Relaxed surfaces of Mg2SnGa4 (I4/mmm)

Miller indices refer to the conventional cell with roughly a = 8.9 Å, c = 7.1 Å. A slab's termination, or an adsorbate's site, needn't be the most stable one. Unless it was free, the lattice is the bulk crystal's, which may come from another functional.

A (101) slab (16 Ga, 8 Mg and 4 Sn atoms), relaxed in r2SCAN:
28
Lattice="7.2494 0 0 1.668 7.0549 0 0 0 23.937" pbc="T T F"
Ga 4.855 0.362 7.274
Ga 1.469 4.641 7.274
Ga 6.215 4.917 7.448
Sn 2.586 2.046 7.864
Mg 6.799 2.192 7.922
Mg 3.697 6.112 7.922
Ga 4.586 3.628 9.143
Ga 7.831 6.195 9.348
Sn 0.963 0.762 10.326
Mg 4.084 0.801 10.305
Mg 1.719 3.79 10.305
Ga 6.179 2.73 10.992
Ga 4.078 5.385 10.992
Ga 6.669 5.276 11.391
Ga 2.248 1.779 12.546
Ga 4.839 1.67 12.945
Ga 2.738 4.325 12.945
Mg 7.198 3.265 13.632
Mg 4.834 6.254 13.632
Sn 7.954 6.293 13.611
Ga 1.086 0.859 14.589
Ga 4.332 3.427 14.794
Mg 5.22 0.943 16.015
Mg 2.119 4.863 16.015
Sn 6.332 5.009 16.073
Ga 2.702 2.138 16.489
Ga 7.448 2.414 16.663
Ga 4.063 6.693 16.663

A (101) slab (16 Ga, 8 Mg and 4 Sn atoms), relaxed in r2SCAN with the first 12 atoms held:
28
Lattice="7.2494 0 0 1.668 7.0549 0 0 0 25.3875" pbc="T T F"
Ga 8.24 4.342 10.956
Ga 6.121 7.02 10.956
Sn 2.427 1.92 11.442
Mg 6.585 1.871 11.544
Mg 3.336 5.978 11.544
Ga 4.453 3.523 12.662
Ga 7.8 6.171 12.725
Mg 4 0.768 13.843
Mg 1.668 3.716 13.843
Sn 0.909 0.719 13.946
Ga 6.132 2.674 14.432
Ga 4.013 5.353 14.432
Ga 7.575 5.993 7.794
Sn 4.694 3.714 7.909
Mg 7.637 3.224 8.443
Mg 4.894 6.69 8.443
Ga 0.753 0.596 8.91
Ga 5.473 1.248 8.944
Ga 2.474 5.039 8.944
Ga 5.649 4.469 10.503
Ga 6.604 5.225 14.885
Ga 5.113 1.391 16.443
Ga 2.53 4.656 16.443
Ga 2.583 2.043 16.478
Mg 7.359 3.004 16.945
Mg 4.617 6.47 16.945
Sn 7.559 5.98 17.478
Ga 4.678 3.701 17.594

A (110) slab (16 Ga, 8 Mg and 4 Sn atoms), relaxed in r2SCAN with the first 9 atoms held:
28
Lattice="6.9547 0 0 3.4774 6.3609 0 0 0 25.0689" pbc="T T F"
Mg 3.477 0 10.863
Ga 1.28 1.973 11.548
Ga 5.674 1.973 11.548
Ga 4.758 4.388 11.548
Ga 9.152 4.388 11.548
Sn 1.895 0 13.521
Sn 5.06 0 13.521
Mg 3.477 2.658 13.521
Mg 6.955 3.703 13.521
Sn 1.643 0 7.032
Sn 5.312 0 7.032
Mg 6.955 2.468 7.521
Mg 3.477 3.893 7.521
Ga 2.215 1.922 9.125
Ga 4.74 1.922 9.125
Ga 5.692 4.438 9.125
Ga 8.217 4.438 9.125
Mg 0 0 9.744
Ga 1.27 1.973 15.51
Ga 5.684 1.973 15.51
Ga 4.748 4.388 15.51
Ga 9.162 4.388 15.51
Mg 3.477 0 16.293
Mg 0 0 17.481
Ga 2.195 1.997 17.942
Ga 4.76 1.997 17.942
Ga 5.673 4.364 17.942
Ga 8.237 4.364 17.942

A (100) slab (24 Ga, 12 Mg and 6 Sn atoms), relaxed in r2SCAN with the first 20 atoms held:
42
Lattice="6.9547 0 0 0 8.9957 0 0 0 27.8136" pbc="T T F"
Ga 2.197 1.708 11.658
Ga 4.758 1.708 11.658
Sn 1.583 4.498 11.658
Sn 5.372 4.498 11.658
Ga 2.197 7.288 11.658
Ga 4.758 7.288 11.658
Ga 1.28 0 13.366
Ga 5.674 0 13.366
Mg 0 2.618 13.537
Mg 0 6.377 13.537
Mg 3.477 1.88 14.276
Mg 3.477 7.116 14.276
Ga 2.197 4.498 14.448
Ga 4.758 4.498 14.448
Sn 1.895 0 16.156
Sn 5.06 0 16.156
Ga 1.28 2.79 16.156
Ga 5.674 2.79 16.156
Ga 1.28 6.206 16.156
Ga 5.674 6.206 16.156
Sn 3.477 0.167 7.558
Ga 1.293 2.054 7.584
Ga 5.66 2.053 7.581
Ga 1.341 4.549 8.493
Ga 5.616 4.548 8.49
Mg 3.478 6.463 8.948
Mg 3.478 2.867 9.329
Ga 1.5 0.059 9.709
Ga 5.452 0.059 9.708
Mg 6.953 6.653 9.828
Mg 6.954 2.453 10.122
Mg 3.478 2.045 17.692
Mg 3.479 6.841 17.985
Ga 1.978 4.439 18.105
Ga 4.98 4.439 18.105
Mg 6.954 1.631 18.484
Mg 6.954 7.03 18.866
Ga 2.136 8.944 19.32
Ga 4.816 8.946 19.324
Ga 2.184 2.444 20.23
Ga 4.772 2.445 20.233
Sn 0 4.331 20.255

A (310) slab (32 Ga, 16 Mg and 8 Sn atoms), relaxed in r2SCAN:
56
Lattice="6.9547 0 0 3.4774 14.2235 0 0 0 25.2315" pbc="T T F"
Ga 5.733 8.683 7.663
Ga 8.17 8.688 7.671
Mg 3.477 13.855 7.694
Mg 3.477 3.867 7.977
Ga 1.308 2.065 8.177
Ga 5.648 2.066 8.181
Sn 5.021 11.322 8.229
Sn 8.889 11.323 8.235
Ga 2.191 6.469 8.437
Ga 4.761 6.47 8.434
Mg 6.955 4.619 8.586
Ga 5.726 14.043 9.193
Ga 8.182 14.046 9.191
Mg 3.477 8.883 9.563
Mg 6.952 8.044 10.216
Ga 2.208 2.977 10.42
Ga 4.748 2.982 10.421
Mg 3.479 12.482 10.712
Ga 5.685 10.537 10.831
Ga 8.224 10.536 10.837
Sn 1.603 5.683 11.144
Sn 5.357 5.68 11.146
Ga 1.27 0.797 11.412
Ga 5.681 0.797 11.411
Mg 6.956 13.006 11.691
Ga 2.187 8.448 12.14
Ga 4.768 8.45 12.137
Mg 6.956 3.306 12.298
Mg 3.476 2.383 12.933
Ga 4.767 11.465 13.092
Ga 9.141 11.463 13.095
Mg 6.954 6.906 13.54
Ga 2.208 4.892 13.82
Ga 4.751 4.893 13.82
Sn 1.874 0.007 14.087
Sn 5.076 0.009 14.086
Ga 5.686 9.377 14.394
Ga 8.225 9.376 14.4
Mg 3.476 7.431 14.52
Ga 1.269 2.712 14.811
Ga 5.684 2.707 14.81
Mg 6.957 11.869 15.015
Mg 3.478 11.03 15.668
Ga 5.727 5.867 16.04
Ga 8.184 5.87 16.039
Mg 3.477 1.07 16.645
Ga 4.764 13.444 16.795
Ga 9.149 13.442 16.797
Sn 5.021 8.59 16.997
Sn 8.888 8.59 17.003
Ga 2.17 3.625 17.054
Ga 4.784 3.624 17.051
Mg 6.955 1.823 17.254
Mg 3.477 6.058 17.538
Ga 5.739 11.225 17.561
Ga 8.176 11.23 17.568

A (301) slab (32 Ga, 16 Mg and 8 Sn atoms), relaxed in r2SCAN with the first 28 atoms held:
56
Lattice="8.9957 0 0 4.4979 11.3604 0 0 0 24.081" pbc="T T F"
Sn 8.996 4.646 9.914
Ga 4.498 9.08 9.965
Ga 2.79 5.211 10.157
Ga 6.206 5.211 10.157
Ga 4.498 1.341 10.348
Mg 7.116 10.324 10.315
Mg 10.875 10.324 10.315
Ga 8.996 0.071 10.979
Mg 1.88 2.449 11.013
Mg 7.116 2.449 11.013
Ga 6.206 7.562 11.171
Ga 11.786 7.562 11.171
Ga 4.498 3.693 11.362
Sn 8.996 8.126 11.414
Ga 8.996 4.106 12.719
Sn 8.996 11.033 12.667
Ga 1.708 0.237 12.91
Ga 7.288 0.237 12.91
Mg 2.618 5.35 13.068
Mg 6.377 5.35 13.068
Ga 4.498 7.728 13.102
Ga 8.996 6.457 13.733
Mg 7.116 8.835 13.766
Mg 10.875 8.835 13.766
Ga 1.708 2.588 13.924
Ga 7.288 2.588 13.924
Ga 4.498 10.079 14.116
Sn 4.498 3.152 14.167
Sn 4.501 9.137 7.163
Ga 8.996 6.027 7.417
Ga 7.064 10.084 7.416
Ga 10.933 10.085 7.417
Ga 4.498 2.639 7.497
Mg 1.916 4.002 7.64
Mg 7.081 4.001 7.64
Ga 4.498 5.158 8.145
Mg 11.513 7.196 8.148
Ga 8.998 8.583 8.06
Mg 6.481 7.196 8.15
Ga 2.695 1.086 8.279
Ga 6.299 1.086 8.28
Sn 8.995 1.775 8.665
Sn 4.498 6.024 15.416
Ga 7.195 6.713 15.801
Ga 10.798 6.713 15.802
Mg 1.98 0.602 15.933
Mg 7.013 0.603 15.931
Ga 8.996 2.641 15.936
Ga 8.993 10.576 16.021
Mg 2.582 3.797 16.441
Mg 6.413 3.797 16.441
Ga 8.996 5.159 16.584
Ga 4.497 1.771 16.664
Ga 7.058 9.074 16.664
Ga 10.928 9.075 16.665
Sn 4.494 10.022 16.918

A (112) slab (32 Ga, 16 Mg and 8 Sn atoms), relaxed in r2SCAN:
56
Lattice="7.2494 0 0 0 12.7218 0 0 0 26.2508" pbc="T T F"
Sn 2.399 0 7.165
Mg 6.705 0 7.344
Ga 4.611 1.79 7.294
Ga 4.611 10.932 7.294
Ga 6.995 4.286 8.388
Ga 6.995 8.436 8.388
Mg 1.921 2.624 8.492
Ga 4.49 4.009 8.498
Ga 4.49 8.713 8.498
Mg 1.921 10.098 8.492
Ga 6.166 1.983 9.57
Ga 6.166 10.739 9.57
Mg 4.064 0 9.801
Mg 5.117 6.361 9.883
Sn 0.952 0 10.05
Sn 0.88 6.361 10.022
Ga 2.917 4.415 10.53
Ga 2.917 8.307 10.53
Ga 2.411 1.981 11.457
Mg 0.074 3.688 11.501
Mg 0.074 9.034 11.501
Ga 2.411 10.741 11.457
Ga 4.995 1.896 11.833
Ga 4.995 10.826 11.833
Ga 4.479 4.345 12.568
Ga 4.479 8.377 12.568
Mg 2.363 6.361 12.789
Sn 6.498 6.361 12.79
Mg 3.218 0 13.462
Sn 6.333 0 13.461
Ga 1.102 2.016 13.683
Ga 1.102 10.706 13.683
Ga 0.586 4.465 14.418
Ga 0.586 8.257 14.418
Mg 5.507 2.673 14.749
Mg 5.507 10.049 14.749
Ga 3.17 4.38 14.794
Ga 3.17 8.341 14.794
Ga 2.665 1.946 15.721
Ga 2.665 10.776 15.721
Sn 4.701 0 16.229
Sn 4.629 6.361 16.201
Mg 0.464 0 16.368
Mg 1.517 6.361 16.45
Ga 6.665 4.378 16.681
Ga 6.665 8.344 16.681
Ga 1.091 2.352 17.753
Mg 3.661 3.737 17.759
Mg 3.661 8.985 17.759
Ga 1.091 10.37 17.753
Ga 5.836 2.075 17.863
Ga 5.836 10.647 17.863
Mg 6.126 6.361 18.907
Ga 0.97 4.571 18.957
Ga 0.97 8.151 18.957
Sn 3.182 6.361 19.086

A (111) slab (40 Ga, 20 Mg and 10 Sn atoms), relaxed in r2SCAN:
70
Lattice="11.3706 0 0 -4.2538 10.545 0 0 0 25.8437" pbc="T T F"
Sn -1.045 8.379 7.083
Mg 9.066 1.555 7.898
Ga 0.561 1.378 8.005
Ga 1.056 3.867 7.986
Ga -0.839 5.779 8.004
Ga 3.926 8.119 7.986
Ga 1.444 9.162 8.004
Ga 6.049 9.509 8.005
Mg 3.303 0.525 8.458
Mg 7.866 7.285 8.458
Ga 6.471 0.903 8.7
Ga 8.7 4.206 8.7
Mg 1.798 6.46 8.684
Sn 4.271 4.791 9.252
Ga -0.763 2.781 9.988
Sn -3.357 9.94 9.994
Ga 4.252 10.212 9.988
Ga 4.806 2.14 10.246
Ga 6.931 5.287 10.246
Mg -0.726 8.164 10.162
Ga -0.164 5.217 10.512
Ga 2.217 8.746 10.512
Mg 2.041 3.023 10.664
Mg 5.077 7.521 10.664
Mg 7.705 2.474 10.813
Ga 3.13 0.436 11.376
Ga 7.883 7.479 11.376
Sn 2.512 5.979 11.621
Sn 10.327 0.705 11.995
Mg 5.005 4.296 12.332
Ga -1.444 6.377 12.362
Ga 0.663 9.499 12.362
Ga 5.552 1.45 12.684
Ga 7.85 4.853 12.684
Mg -0.642 3.636 12.922
Mg 3.505 9.78 12.922
Ga 1.564 1.421 13.159
Ga 6.384 8.562 13.159
Ga 2.2 3.917 13.481
Ga 4.307 7.039 13.481
Mg -2.142 9.12 13.512
Sn 8.161 2.166 13.849
Sn 0.351 7.437 14.223
Ga 3.986 2.435 14.468
Ga 6.35 5.937 14.468
Mg 10.783 0.397 15.03
Mg -2.214 5.895 15.18
Mg 0.822 10.393 15.18
Ga 0.646 4.67 15.331
Ga 3.027 8.199 15.331
Ga 2.311 0.731 15.598
Ga 7.303 8.128 15.598
Mg 3.589 5.252 15.682
Sn 6.22 3.476 15.85
Ga 7.88 0.09 15.855
Ga 9.982 3.204 15.855
Sn -1.408 8.624 16.591
Ga 0.646 1.968 17.144
Ga 5.533 9.209 17.144
Mg 1.065 6.955 17.16
Mg 3.813 2.346 17.385
Mg 6.368 6.131 17.385
Ga 6.556 1.493 17.839
Ga 8.185 3.906 17.839
Ga 1.419 4.254 17.84
Ga 3.702 7.637 17.84
Mg 9.421 1.316 17.946
Ga -1.063 5.297 17.858
Ga 1.807 9.549 17.858
Sn 3.908 5.037 18.76
